Relaxed structures from a DFT study of Cl on S's site in free-standing monolayer 1T-SnS2

They can include metastable forms and reference structures, such as a clean host or a free molecule. Learned potentials proposed many of the starting structures, and made any amorphous part.

A slab (ClS71Sn36, charge -2, net moment 1 μB), relaxed in r2SCAN+rVV10:
108
Lattice="21.931 0 0 -10.9655 18.9928 0 0 0 19" pbc="T T F"
S 5.496 1.04 8.026
S 12.803 1.041 8.036
S 20.156 1.038 8.038
S 1.786 1.07 8.049
S 9.132 1.055 8.039
S 16.44 1.057 8.025
S 0.034 4.189 8.034
S 7.342 4.224 8.021
S 10.958 4.231 8.035
S 14.619 4.223 8.019
S 3.699 4.261 7.968
S 18.212 4.263 7.967
S -1.837 7.385 8.026
S 1.84 7.368 8.027
S 5.485 7.399 8.025
S 9.152 7.378 8.032
S 12.781 7.39 8.031
S 16.451 7.385 8.02
S 10.977 10.547 8.031
S -3.641 10.554 8.035
S -0.01 10.563 8.038
S 3.667 10.553 8.038
S 7.302 10.561 8.036
S 14.612 10.561 8.035
S -5.489 13.717 8.04
S -1.816 13.706 8.043
S 1.821 13.718 8.044
S 5.493 13.705 8.04
S 9.124 13.702 8.025
S 12.811 13.686 8.022
S 10.957 16.832 7.965
S -7.294 16.884 8.025
S -3.663 16.893 8.04
S 0.013 16.881 8.042
S 3.645 16.894 8.039
S 7.328 16.885 8.026
Sn 1.934 3.225 9.402
Sn 20.005 3.224 9.401
Sn 10.969 18.87 9.401
Sn 10.969 -0.001 9.511
Sn 5.515 3.168 9.487
Sn 9.148 3.167 9.506
Sn 12.789 3.166 9.506
Sn 16.423 3.167 9.486
Sn 0 6.338 9.502
Sn 7.321 6.335 9.499
Sn 10.968 6.332 9.507
Sn 14.615 6.335 9.496
Sn -3.669 6.354 9.486
Sn 3.675 6.354 9.489
Sn -5.485 9.501 9.506
Sn -1.825 9.499 9.505
Sn 1.828 9.498 9.507
Sn 5.488 9.502 9.508
Sn 9.14 9.496 9.508
Sn 12.794 9.495 9.507
Sn -7.306 12.654 9.507
Sn -3.651 12.661 9.511
Sn 0.003 12.662 9.514
Sn 3.656 12.662 9.512
Sn 7.309 12.656 9.509
Sn 10.968 12.652 9.5
Sn -9.123 15.799 9.486
Sn -5.476 15.824 9.507
Sn -1.824 15.826 9.514
Sn 1.83 15.827 9.514
Sn 5.482 15.827 9.508
Sn 9.129 15.8 9.488
Sn -7.294 18.986 9.507
Sn -3.648 18.991 9.507
Sn 3.654 18.991 9.506
Sn 7.304 18.99 9.502
S 1.85 5.242 10.946
S 9.187 17.948 10.944
S -9.176 17.962 10.948
Cl 0.039 2.078 11.035
S 3.626 2.128 10.951
S 7.319 2.101 10.974
S 10.955 2.11 10.984
S 14.639 2.103 10.973
S 18.269 2.123 10.953
S -1.846 5.278 10.951
S 5.473 5.287 10.959
S 9.149 5.276 10.976
S 12.787 5.29 10.976
S 16.464 5.273 10.953
S -3.642 8.425 10.973
S -0.01 8.431 10.981
S 3.669 8.424 10.978
S 7.303 8.439 10.979
S 10.978 8.431 10.977
S 14.61 8.439 10.977
S -5.491 11.62 10.983
S -1.817 11.603 10.982
S 1.822 11.615 10.984
S 5.494 11.606 10.983
S 9.132 11.618 10.978
S 12.804 11.606 10.976
S -7.301 14.764 10.975
S -3.666 14.772 10.985
S 0.012 14.762 10.985
S 3.649 14.772 10.985
S 7.33 14.764 10.978
S 10.956 14.775 10.96
S -5.472 17.938 10.981
S 1.841 17.938 10.982
S -1.836 17.951 10.984
S 5.482 17.956 10.981

A slab (ClS71Sn36, charge -2, net moment 1 μB), relaxed in r2SCAN+rVV10:
108
Lattice="21.931 0 0 -10.9655 18.9928 0 0 0 19" pbc="T T F"
S 1.791 1.027 8.039
S 5.482 1.046 8.024
S 9.136 1.038 8.033
S 12.793 1.046 8.035
S 16.445 1.034 8.026
S 20.135 1.051 8.048
S -0.024 4.212 8.03
S 7.318 4.234 8.021
S 10.97 4.232 8.033
S 14.595 4.234 8.019
S 3.72 4.267 7.965
S 18.23 4.261 7.966
S -1.828 7.363 8.028
S 1.828 7.374 8.026
S 5.489 7.381 8.024
S 9.143 7.38 8.033
S 12.785 7.373 8.032
S 16.439 7.387 8.023
S -3.662 10.562 8.034
S 0.006 10.565 8.032
S 3.647 10.564 8.034
S 7.314 10.562 8.034
S 10.959 10.555 8.031
S 14.624 10.562 8.033
S -5.485 13.7 8.035
S -1.827 13.708 8.037
S 1.824 13.702 8.038
S 5.483 13.707 8.037
S 9.128 13.682 8.022
S 12.799 13.691 8.023
S 10.969 16.837 7.964
S -7.321 16.9 8.024
S -3.648 16.896 8.031
S -0.007 16.89 8.035
S 3.658 16.895 8.034
S 7.301 16.898 8.025
Sn 1.927 3.225 9.397
Sn 20.003 3.225 9.401
Sn 10.965 18.874 9.4
Sn 10.963 -0.001 9.507
Sn 5.509 3.167 9.487
Sn 9.143 3.166 9.505
Sn 12.785 3.166 9.503
Sn 16.418 3.167 9.484
Sn 0.001 6.34 9.503
Sn 7.317 6.335 9.498
Sn 10.964 6.332 9.507
Sn 14.611 6.335 9.499
Sn 3.67 6.354 9.489
Sn 18.259 6.353 9.487
Sn -5.487 9.501 9.505
Sn -1.828 9.499 9.506
Sn 1.826 9.5 9.502
Sn 5.485 9.501 9.508
Sn 9.137 9.495 9.508
Sn 12.791 9.495 9.506
Sn -7.308 12.656 9.505
Sn -3.655 12.662 9.506
Sn -0.002 12.662 9.508
Sn 3.652 12.662 9.509
Sn 7.306 12.655 9.505
Sn 10.964 12.652 9.499
Sn -5.481 15.826 9.504
Sn -1.829 15.826 9.507
Sn 1.824 15.826 9.506
Sn 5.477 15.824 9.504
Sn 9.125 15.799 9.485
Sn 12.803 15.8 9.485
Sn -7.3 18.99 9.503
Sn -3.653 18.991 9.5
Sn 3.648 18.99 9.504
Sn 7.295 18.986 9.504
S 18.297 2.111 10.949
S -1.84 5.261 10.946
S -9.173 17.96 10.942
S 9.167 17.969 10.944
Cl -0.026 2.071 11.036
S 3.661 2.106 10.953
S 7.298 2.1 10.972
S 10.972 2.099 10.981
S 14.619 2.1 10.972
S 1.838 5.287 10.951
S 5.477 5.283 10.956
S 9.138 5.294 10.976
S 12.791 5.284 10.974
S 16.452 5.291 10.956
S -3.665 8.421 10.976
S 0.007 8.42 10.98
S 3.649 8.423 10.975
S 7.318 8.429 10.978
S 10.959 8.429 10.979
S 14.624 8.43 10.976
S -5.486 11.617 10.978
S -1.828 11.621 10.978
S 1.823 11.613 10.978
S 5.485 11.626 10.981
S 9.136 11.617 10.975
S 12.794 11.622 10.974
S -7.325 14.762 10.975
S -3.651 14.762 10.979
S -0.007 14.761 10.979
S 3.66 14.763 10.98
S 7.309 14.762 10.975
S 10.971 14.764 10.959
S -1.834 17.946 10.976
S -5.488 17.96 10.976
S 1.83 17.953 10.978
S 5.482 17.95 10.978

A slab (ClS71Sn36, charge -2, net moment 3 μB), relaxed in r2SCAN+rVV10:
108
Lattice="21.931 0 0 -10.9655 18.9928 0 0 0 19" pbc="T T F"
S 1.8 1.069 8.039
S 5.482 1.053 8.029
S 9.139 1.052 8.047
S 12.79 1.052 8.047
S 16.448 1.053 8.031
S 20.129 1.068 8.04
S 0 4.189 8.039
S 7.327 4.224 8.027
S 10.965 4.22 8.042
S 14.602 4.224 8.027
S 3.708 4.251 7.966
S 18.221 4.251 7.967
S -1.828 7.386 8.03
S 1.826 7.386 8.03
S 5.493 7.399 8.027
S 9.141 7.388 8.038
S 12.788 7.389 8.038
S 16.436 7.399 8.027
S 10.965 10.546 8.038
S -3.656 10.554 8.048
S -0.001 10.554 8.048
S 3.653 10.554 8.048
S 7.309 10.552 8.042
S 14.62 10.551 8.042
S -5.481 13.716 8.048
S 5.479 13.716 8.049
S 9.131 13.7 8.029
S 12.798 13.7 8.028
S 10.965 16.82 7.968
S -7.311 16.882 8.031
S -3.654 16.881 8.048
S 3.652 16.881 8.049
S 7.309 16.883 8.032
S -1.828 13.717 8.056
S 1.826 13.717 8.056
S -0.001 16.881 8.056
Sn 1.929 3.224 9.398
Sn 20 3.224 9.398
Sn 10.965 18.874 9.401
Sn 10.964 -0.002 9.523
Sn 5.511 3.167 9.488
Sn 9.144 3.166 9.513
Sn 12.785 3.166 9.514
Sn 16.418 3.168 9.489
Sn -0.001 6.341 9.505
Sn 7.317 6.335 9.504
Sn 10.964 6.332 9.513
Sn 14.612 6.335 9.504
Sn 3.671 6.354 9.489
Sn 18.258 6.354 9.49
Sn -1.829 9.5 9.514
Sn 1.826 9.5 9.515
Sn 5.486 9.501 9.514
Sn 9.138 9.496 9.514
Sn 12.791 9.496 9.514
Sn 16.443 9.501 9.514
Sn -3.655 12.662 9.524
Sn -0.001 12.662 9.526
Sn 3.653 12.662 9.524
Sn 7.307 12.655 9.515
Sn 10.965 12.652 9.505
Sn 14.622 12.655 9.515
Sn -5.48 15.825 9.515
Sn -1.828 15.826 9.527
Sn 1.826 15.826 9.527
Sn 5.478 15.825 9.516
Sn 9.125 15.801 9.491
Sn 12.804 15.801 9.491
Sn -7.302 18.987 9.505
Sn -3.653 18.99 9.515
Sn 3.651 18.99 9.515
Sn 7.3 18.987 9.507
S 3.635 2.128 10.947
S 18.295 2.129 10.948
S -1.835 5.248 10.948
S 1.833 5.248 10.948
S -9.164 17.945 10.949
S 9.163 17.945 10.949
Cl 0 2.108 11.034
S 7.302 2.114 10.98
S 10.964 2.111 10.991
S 14.627 2.114 10.981
S 5.478 5.272 10.959
S 9.136 5.277 10.982
S 12.793 5.278 10.982
S 16.451 5.273 10.96
S -3.656 8.432 10.981
S -0.002 8.43 10.987
S 3.654 8.432 10.981
S 7.31 8.438 10.983
S 10.964 8.44 10.985
S 14.619 8.438 10.983
S -5.485 11.606 10.992
S -1.829 11.602 10.994
S 1.827 11.603 10.995
S 5.482 11.606 10.992
S 9.139 11.607 10.984
S 12.79 11.607 10.984
S -7.318 14.776 10.982
S -3.66 14.773 10.995
S -0.001 14.771 10.999
S 3.658 14.772 10.995
S 7.316 14.776 10.983
S 10.965 14.776 10.962
S -5.492 17.943 10.987
S -1.831 17.94 10.995
S 1.829 17.94 10.995
S 5.49 17.943 10.988

A slab (ClS71Sn36, charge -1), relaxed in HSE06:
108
Lattice="21.9573 0 0 -10.9787 19.0156 0 0 0 19" pbc="T T F"
S 5.495 1.053 7.902
S 9.156 1.061 7.919
S 7.352 4.239 7.933
S 3.727 4.269 7.916
S -5.489 13.725 7.917
S -1.827 13.731 7.926
S 1.834 13.731 7.943
S 12.813 13.698 7.93
S 10.975 16.824 7.916
S -7.313 16.9 7.901
S -3.657 16.901 7.904
S 0.003 16.901 7.926
S 20.134 0.928 8.033
S 12.81 1.049 7.954
S 1.798 1.074 7.98
S 16.463 1.059 8.012
S 10.991 4.231 7.961
S 14.653 4.223 8.028
S 0.114 4.284 8.034
S -1.834 7.397 8.013
S 1.829 7.399 8.013
S 5.499 7.409 7.972
S 9.161 7.396 7.969
S 12.823 7.386 7.991
S 16.477 7.383 8.028
S -3.652 10.565 7.954
S -0.004 10.57 7.958
S 3.669 10.566 7.974
S 7.322 10.562 7.977
S 10.984 10.552 7.968
S 14.639 10.551 7.959
S 5.491 13.723 7.972
S 9.141 13.717 7.969
S 3.652 16.903 7.957
S 7.314 16.901 8.01
S 18.237 4.261 8.098
Sn 7.323 -0.001 9.35
Sn 1.923 3.244 9.342
Sn -5.487 15.843 9.348
Sn 10.96 18.898 9.344
Sn 10.983 -0.001 9.378
Sn 14.644 0 9.425
Sn 5.524 3.176 9.364
Sn 9.16 3.168 9.387
Sn 12.806 3.165 9.426
Sn 7.33 6.343 9.411
Sn 10.99 6.336 9.429
Sn 3.67 6.362 9.435
Sn -5.487 9.512 9.425
Sn -1.827 9.503 9.426
Sn 1.831 9.516 9.426
Sn 5.494 9.511 9.432
Sn 9.154 9.504 9.425
Sn 12.816 9.499 9.428
Sn -7.313 12.668 9.385
Sn -3.657 12.673 9.377
Sn 0.001 12.675 9.388
Sn 3.658 12.678 9.412
Sn 7.318 12.671 9.43
Sn 10.979 12.665 9.409
Sn -1.827 15.845 9.364
Sn 1.832 15.846 9.388
Sn 5.482 15.84 9.424
Sn 9.133 15.826 9.432
Sn 12.819 15.813 9.362
Sn -7.315 19.013 9.356
Sn 18.29 0.011 9.499
Sn 16.462 3.157 9.526
Sn -3.653 6.35 9.526
Sn -0.013 6.34 9.5
Sn 14.651 6.331 9.477
Sn 20.071 3.202 9.687
S 3.693 2.124 10.798
S 7.324 2.102 10.818
S 10.946 2.1 10.848
S -1.83 11.644 10.847
S -5.495 11.655 10.847
S -7.308 14.79 10.816
S -3.665 14.8 10.812
S -0.008 14.794 10.829
S 10.992 14.768 10.848
S -9.141 17.924 10.798
S 1.809 17.947 10.847
S -5.488 17.958 10.802
S -1.842 17.958 10.813
S 14.562 2.097 10.9
S 1.889 5.263 10.906
S 5.515 5.28 10.85
S 9.147 5.273 10.858
S 12.782 5.286 10.896
S 7.33 8.448 10.874
S -3.685 8.525 10.9
S 0.031 8.505 10.893
S 3.686 8.461 10.891
S 10.977 8.453 10.877
S 14.621 8.472 10.895
S 1.834 11.644 10.86
S 5.49 11.62 10.877
S 9.157 11.613 10.872
S 12.815 11.627 10.855
S 3.642 14.775 10.859
S 7.324 14.762 10.888
S 5.459 17.905 10.891
S 9.194 17.916 10.905
S 16.433 5.302 10.968
Cl 0.385 1.89 11.099
S 18.019 1.949 11.074
S -1.828 5.604 11.074

A slab (ClS71Sn36, net moment 1 μB), relaxed in HSE06:
108
Lattice="21.9573 0 0 -10.9787 19.0156 0 0 0 19" pbc="T T F"
S 5.493 1.049 8.005
S 20.157 0.991 8.044
S 1.802 1.07 8.042
S 9.155 1.056 8.023
S 12.81 1.05 8.037
S 16.466 1.056 8.044
S 0.069 4.231 8.038
S 7.346 4.23 8.012
S 10.983 4.227 8.034
S 14.632 4.227 8.048
S 3.719 4.257 7.964
S 18.213 4.274 8.002
S -1.832 7.397 8.039
S 1.829 7.391 8.04
S 5.501 7.407 8.024
S 9.158 7.395 8.031
S 12.811 7.394 8.042
S 16.463 7.4 8.047
S -3.655 10.567 8.036
S -0.002 10.568 8.036
S 3.665 10.567 8.04
S 7.321 10.565 8.037
S 10.984 10.558 8.034
S 14.639 10.561 8.036
S -5.487 13.729 8.025
S -1.826 13.731 8.031
S 1.833 13.733 8.038
S 5.491 13.73 8.044
S 9.145 13.719 8.03
S 12.817 13.709 8.017
S 10.98 16.836 7.973
S -7.312 16.902 8.008
S -3.657 16.901 8.019
S 0.005 16.901 8.032
S 3.657 16.903 8.041
S 7.323 16.906 8.048
Sn 1.93 3.232 9.378
Sn 5.522 3.173 9.449
Sn 20.025 3.228 9.43
Sn 10.974 18.898 9.387
Sn 18.291 0.001 9.506
Sn 9.16 3.169 9.476
Sn 12.804 3.168 9.494
Sn 16.444 3.168 9.503
Sn -0.004 6.343 9.499
Sn 7.33 6.342 9.474
Sn 10.983 6.338 9.491
Sn 14.636 6.34 9.502
Sn -3.67 6.36 9.501
Sn 3.677 6.361 9.472
Sn -5.49 9.513 9.493
Sn -1.828 9.509 9.488
Sn 1.831 9.511 9.489
Sn 5.495 9.512 9.488
Sn 9.152 9.506 9.487
Sn 12.811 9.504 9.492
Sn -7.313 12.668 9.479
Sn -3.655 12.675 9.48
Sn 0.002 12.676 9.486
Sn 3.659 12.677 9.492
Sn 7.318 12.67 9.492
Sn 10.981 12.666 9.48
Sn -5.482 15.842 9.465
Sn -1.825 15.844 9.478
Sn 1.832 15.845 9.488
Sn 5.487 15.844 9.496
Sn 9.138 15.82 9.48
Sn 12.822 15.816 9.455
Sn -7.306 19.008 9.458
Sn -3.651 19.012 9.463
Sn 0.004 19.013 9.481
Sn 3.66 19.014 9.492
S 3.649 2.127 10.882
S 7.317 2.109 10.916
S 10.966 2.108 10.937
S 14.624 2.108 10.949
S 1.855 5.25 10.914
S 5.495 5.281 10.911
S 9.146 5.278 10.931
S 12.801 5.287 10.948
S 3.671 8.446 10.939
S 7.321 8.447 10.934
S -3.661 8.466 10.946
S 0.007 8.452 10.942
S 10.978 8.451 10.94
S 14.631 8.456 10.948
S -5.49 11.634 10.937
S -1.828 11.624 10.937
S 1.833 11.624 10.941
S 5.491 11.618 10.944
S 9.153 11.62 10.937
S 12.811 11.624 10.934
S -7.316 14.794 10.92
S -3.662 14.793 10.926
S 0 14.789 10.935
S 3.657 14.784 10.944
S 7.329 14.782 10.946
S 10.983 14.785 10.918
S -9.164 17.962 10.887
S -5.492 17.962 10.915
S -1.834 17.96 10.925
S 1.827 17.956 10.939
S 5.49 17.953 10.949
S 9.189 17.954 10.923
Cl 0.143 2.03 11.036
S 18.234 2.085 10.964
S 16.463 5.286 10.95
S -1.835 5.353 10.96

A slab (ClS71Sn36, charge +1), relaxed in rev-vdW-DF2:
108
Lattice="22.0974 0 0 -11.0487 19.1369 0 0 0 19" pbc="T T F"
S 11.05 16.952 7.949
S 1.807 1.084 8.041
S 5.518 1.063 8.021
S 9.206 1.063 8.029
S 12.891 1.064 8.027
S 16.58 1.064 8.017
S 20.292 1.084 8.039
S 0.001 4.212 8.044
S 3.733 4.281 7.957
S 7.38 4.254 8.013
S 11.048 4.253 8.023
S 14.717 4.255 8.011
S 18.364 4.282 7.955
S -1.838 7.436 8.022
S 1.838 7.435 8.022
S 9.211 7.443 8.018
S 12.886 7.443 8.018
S 5.533 7.452 8.012
S 16.564 7.453 8.012
S -3.682 10.63 8.029
S 0 10.628 8.032
S 3.682 10.629 8.027
S 7.366 10.629 8.019
S 11.049 10.625 8.015
S 14.732 10.63 8.021
S -5.524 13.821 8.028
S -1.841 13.82 8.033
S 1.84 13.82 8.031
S 5.524 13.821 8.024
S 9.202 13.806 8.005
S 12.897 13.806 8.007
S -7.368 17.017 8.018
S -3.685 17.012 8.031
S -0.001 17.01 8.032
S 3.684 17.012 8.027
S 7.369 17.017 8.014
Sn 1.948 3.251 9.406
Sn 20.149 3.251 9.403
Sn 11.049 19.012 9.399
Sn 5.558 3.194 9.491
Sn 9.216 3.19 9.511
Sn 12.881 3.19 9.51
Sn 16.539 3.194 9.488
Sn 0 6.399 9.513
Sn 3.704 6.405 9.491
Sn 7.377 6.385 9.501
Sn 11.049 6.38 9.508
Sn 14.721 6.385 9.5
Sn 18.394 6.406 9.49
Sn -5.53 9.575 9.51
Sn -1.842 9.577 9.515
Sn 1.843 9.577 9.514
Sn 5.53 9.575 9.509
Sn 9.209 9.567 9.506
Sn 12.889 9.567 9.507
Sn -7.362 12.749 9.508
Sn 7.363 12.749 9.504
Sn 11.049 12.744 9.495
Sn -3.681 12.759 9.517
Sn 0 12.761 9.52
Sn 3.681 12.759 9.513
Sn -5.517 15.941 9.512
Sn -1.839 15.945 9.52
Sn 1.839 15.945 9.517
Sn 5.517 15.941 9.507
Sn 9.194 15.915 9.482
Sn 12.903 15.915 9.485
Sn -7.349 19.126 9.51
Sn -3.674 19.133 9.514
Sn 0 19.134 9.516
Sn 3.675 19.133 9.51
Sn 7.349 19.126 9.506
S 3.653 2.145 10.961
S 7.358 2.126 10.995
S 11.049 2.125 11
S 14.74 2.125 10.992
S 18.444 2.145 10.957
S -1.845 5.279 10.961
S 1.844 5.28 10.962
S 5.518 5.312 10.974
S 9.204 5.316 10.993
S 12.893 5.315 10.993
S 16.579 5.311 10.973
S -3.68 8.498 10.995
S 0 8.498 11.003
S 3.68 8.499 10.994
S 7.365 8.503 10.991
S 11.049 8.506 10.992
S 14.733 8.503 10.992
S -5.525 11.695 11
S -1.841 11.692 11.004
S 1.842 11.693 11.003
S 5.525 11.696 10.997
S 9.209 11.698 10.988
S 12.888 11.698 10.99
S -7.371 14.89 10.991
S -3.685 14.885 11.003
S 0.001 14.884 11.006
S 3.686 14.886 11
S 7.371 14.891 10.987
S 11.048 14.891 10.967
S -9.241 18.088 10.956
S -5.531 18.076 11.001
S -1.843 18.074 11.003
S 1.845 18.074 11.001
S 5.532 18.076 10.996
S 9.24 18.088 10.954
Cl 0 2.126 11.051

A slab (ClS71Sn36, net moment 1 μB), relaxed in rev-vdW-DF2:
108
Lattice="22.0974 0 0 -11.0487 19.1369 0 0 0 19" pbc="T T F"
S 3.738 4.284 7.949
S 1.793 1.088 8.036
S 5.532 1.068 8.016
S 9.2 1.066 8.029
S 12.898 1.066 8.031
S 16.566 1.067 8.02
S 20.303 1.088 8.038
S -0.001 4.196 8.033
S 7.382 4.245 8.01
S 14.715 4.244 8.011
S 11.049 4.253 8.024
S 18.36 4.282 7.953
S -1.85 7.445 8.015
S 1.85 7.446 8.015
S 9.219 7.449 8.019
S 12.878 7.449 8.018
S 5.526 7.461 8.01
S 16.572 7.46 8.009
S -3.682 10.623 8.029
S 0 10.631 8.033
S 3.682 10.624 8.031
S 7.367 10.632 8.027
S 11.048 10.619 8.021
S 14.73 10.632 8.024
S -5.532 13.826 8.03
S -1.832 13.826 8.037
S 1.834 13.826 8.04
S 5.531 13.827 8.035
S 9.192 13.812 8.016
S 12.904 13.812 8.014
S -7.368 17.001 8.019
S -3.683 17.01 8.033
S 0.001 17 8.038
S 3.684 17.01 8.038
S 7.367 17.001 8.023
S 11.048 16.95 7.959
Sn 1.951 3.252 9.395
Sn 20.147 3.251 9.401
Sn 11.048 19.014 9.409
Sn 5.558 3.193 9.487
Sn 9.216 3.19 9.511
Sn 12.881 3.19 9.512
Sn 16.539 3.192 9.49
Sn 0 6.394 9.507
Sn 3.703 6.406 9.486
Sn 7.376 6.384 9.501
Sn 11.049 6.38 9.51
Sn 14.722 6.384 9.5
Sn 18.395 6.405 9.488
Sn -5.53 9.575 9.511
Sn -1.842 9.575 9.513
Sn 1.842 9.575 9.514
Sn 5.53 9.575 9.513
Sn 9.208 9.568 9.512
Sn 12.889 9.568 9.511
Sn 11.049 12.747 9.505
Sn -7.363 12.75 9.513
Sn -3.681 12.759 9.519
Sn 0 12.76 9.526
Sn 3.681 12.759 9.524
Sn 7.363 12.75 9.516
Sn -5.519 15.943 9.515
Sn -1.839 15.946 9.525
Sn 1.839 15.946 9.528
Sn 5.518 15.943 9.521
Sn 9.194 15.918 9.496
Sn 12.903 15.918 9.493
Sn -7.352 19.129 9.51
Sn -3.677 19.133 9.514
Sn 0 19.134 9.52
Sn 3.676 19.133 9.517
Sn 7.352 19.129 9.514
S 7.358 2.127 10.994
S 11.048 2.136 11.004
S 14.738 2.128 10.997
S 3.656 2.164 10.96
S 18.441 2.164 10.964
S -1.859 5.273 10.961
S 1.86 5.272 10.959
S 5.51 5.307 10.972
S 9.213 5.312 10.995
S 12.885 5.312 10.995
S 16.587 5.308 10.973
S -3.68 8.498 10.994
S 0 8.507 11.002
S 3.679 8.497 10.995
S 7.365 8.511 10.996
S 11.049 8.505 10.996
S 14.732 8.512 10.995
S -5.533 11.689 11.004
S -1.835 11.686 11.008
S 1.834 11.685 11.009
S 5.533 11.688 11.007
S 9.201 11.691 10.999
S 12.897 11.691 10.997
S -7.369 14.89 10.997
S -3.686 14.894 11.008
S -0.001 14.884 11.014
S 3.685 14.894 11.013
S 7.37 14.889 11.001
S 11.049 14.9 10.979
S -9.251 18.079 10.966
S -5.521 18.072 11.003
S -1.852 18.072 11.008
S 1.851 18.072 11.01
S 5.521 18.073 11.008
S 9.252 18.079 10.968
Cl 0 2.124 11.051

A slab (ClS71Sn36, charge -1), relaxed in r2SCAN+rVV10:
108
Lattice="21.931 0 0 -10.9655 18.9928 0 0 0 19" pbc="T T F"
S 5.487 1.031 8.031
S 20.138 1.02 8.041
S 16.448 1.055 8.04
S 0.048 4.208 8.042
S 7.352 4.233 8.039
S 14.622 4.231 8.044
S 3.698 4.26 7.971
S 18.202 4.263 7.982
S -1.827 7.385 8.04
S 1.829 7.362 8.041
S 5.499 7.399 8.045
S 16.44 7.379 8.043
S 9.134 13.696 8.043
S 12.802 13.675 8.035
S 10.953 16.827 7.968
S -7.286 16.892 8.03
S -3.665 16.889 8.049
S 7.331 16.893 8.04
S 12.794 1.036 8.055
S 1.801 1.071 8.05
S 9.142 1.056 8.055
S 10.955 4.229 8.059
S 9.147 7.373 8.06
S 12.789 7.388 8.06
S 10.981 10.55 8.058
S -3.638 10.56 8.052
S -0.014 10.561 8.053
S 3.675 10.56 8.059
S 7.301 10.556 8.061
S 14.608 10.556 8.056
S -5.481 13.713 8.052
S -1.823 13.701 8.057
S 1.831 13.716 8.061
S 5.485 13.696 8.059
S 0.017 16.887 8.058
S 3.639 16.89 8.054
Sn 1.932 3.228 9.397
Sn 20.007 3.221 9.413
Sn 10.965 18.872 9.395
Sn 5.515 3.168 9.491
Sn 9.148 3.165 9.524
Sn 12.789 3.165 9.527
Sn 16.424 3.166 9.502
Sn -0.002 6.342 9.512
Sn 7.322 6.334 9.52
Sn 10.97 6.33 9.534
Sn 14.616 6.334 9.521
Sn -3.668 6.352 9.502
Sn 3.676 6.354 9.498
Sn -5.484 9.5 9.525
Sn -1.826 9.5 9.518
Sn 1.829 9.499 9.522
Sn 5.489 9.501 9.53
Sn 9.142 9.494 9.535
Sn 12.796 9.493 9.532
Sn -7.305 12.653 9.52
Sn -3.651 12.66 9.524
Sn 0.003 12.662 9.527
Sn 3.656 12.662 9.53
Sn 7.309 12.655 9.529
Sn 10.969 12.65 9.517
Sn -5.475 15.822 9.513
Sn -1.823 15.825 9.525
Sn 1.829 15.825 9.528
Sn 5.481 15.825 9.522
Sn 9.128 15.799 9.496
Sn 12.807 15.798 9.488
Sn -7.293 18.983 9.502
Sn -3.646 18.989 9.514
Sn 0.004 18.99 9.526
Sn 3.653 18.99 9.52
Sn 7.3 18.989 9.511
S 3.61 2.114 10.941
S 1.837 5.236 10.946
S 9.177 17.948 10.944
S -9.164 17.975 10.939
Cl 0.053 2.078 11.032
S 7.317 2.101 10.983
S 10.949 2.099 10.999
S 14.644 2.102 10.988
S 18.259 2.104 10.962
S -1.831 5.293 10.962
S 5.478 5.289 10.969
S 9.137 5.272 10.995
S 12.797 5.292 10.999
S 16.457 5.271 10.971
S -3.637 8.426 10.987
S -0.015 8.421 10.99
S 3.671 8.422 10.992
S 7.297 8.429 10.998
S 10.982 8.433 11.003
S 14.609 8.431 10.998
S -5.482 11.627 10.995
S -1.825 11.603 10.993
S 1.829 11.62 10.997
S 5.484 11.606 11
S 9.142 11.625 10.996
S 12.796 11.61 10.992
S -7.299 14.77 10.98
S -3.67 14.766 10.991
S 0.014 14.764 10.997
S 3.645 14.764 10.998
S 7.336 14.768 10.991
S 10.952 14.769 10.966
S -5.487 17.939 10.981
S 1.833 17.937 10.995
S -1.83 17.953 10.993
S 5.494 17.961 10.99
